Relaxed surfaces of GaNTi3 (Pm-3m)

Miller indices refer to the conventional cell with roughly a = 4.1 Å. A slab's termination, or an adsorbate's site, needn't be the most stable one. Unless it was free, the lattice is the bulk crystal's, which may come from another functional.

A (100) slab (2 Ga, 2 N and 6 Ti atoms), relaxed in RPBE with the first 5 atoms held:
10
Lattice="4.1416 0 0 0 4.1416 0 0 0 20.9124" pbc="T T F"
Ti 2.071 2.071 6.124
Ga 0 0 6.17
Ti 2.071 0 8.171
Ti 0 2.071 8.171
N 2.071 2.071 8.171
Ti 2.071 2.071 10.231
Ga 0 0 10.256
Ti 2.071 0 12.123
Ti 0 2.071 12.123
N 2.071 2.071 12.46

A (100) slab with H added as an adsorbate (4 Ga, 1 H, 4 N and 12 Ti atoms), relaxed in RPBE with the first 10 atoms held:
21
Lattice="4.1416 4.1416 0 -4.1416 4.1416 0 0 0 20.9124" pbc="T T F"
Ti -2.071 2.071 6.124
Ti 2.071 2.071 6.124
Ga 0 0 6.17
Ga 0 4.142 6.17
N -2.071 2.071 8.171
Ti 0 2.071 8.171
N 2.071 2.071 8.171
Ti -2.071 4.142 8.171
Ti 2.071 4.142 8.171
Ti 0 6.212 8.171
Ga 0 0 10.173
Ti -2.071 2.071 10.236
Ti 2.071 2.071 10.236
Ga 0 4.141 10.255
Ti 0 2.062 12.114
Ti -2.079 4.141 12.114
Ti 2.078 4.141 12.113
Ti 0 6.22 12.113
N -2.071 2.071 12.461
N 2.07 2.07 12.461
H 4.14 4.14 12.838

A (100) slab with H added as an adsorbate (4 Ga, 1 H, 4 N and 12 Ti atoms), relaxed in RPBE with the first 10 atoms held:
21
Lattice="4.1416 4.1416 0 -4.1416 4.1416 0 0 0 20.9124" pbc="T T F"
N -2.071 2.071 5.949
N 2.071 2.071 5.949
Ti 0 2.071 6.287
Ti -2.071 4.142 6.287
Ti 2.071 4.142 6.287
Ti 0 6.212 6.287
Ga 0 0 8.171
Ti -2.071 2.071 8.171
Ti 2.071 2.071 8.171
Ga 0 4.142 8.171
Ti 2.074 4.134 10.198
Ti -0.008 6.216 10.198
N 2.064 6.206 10.219
Ti -0.004 2.084 10.264
N 2.057 2.057 10.263
Ti -2.057 4.137 10.264
Ga 0.018 0.018 12.117
Ti 1.983 6.124 12.228
Ti 2.232 2.232 12.311
Ga 0.01 4.152 12.255
H 3.362 3.362 13.485
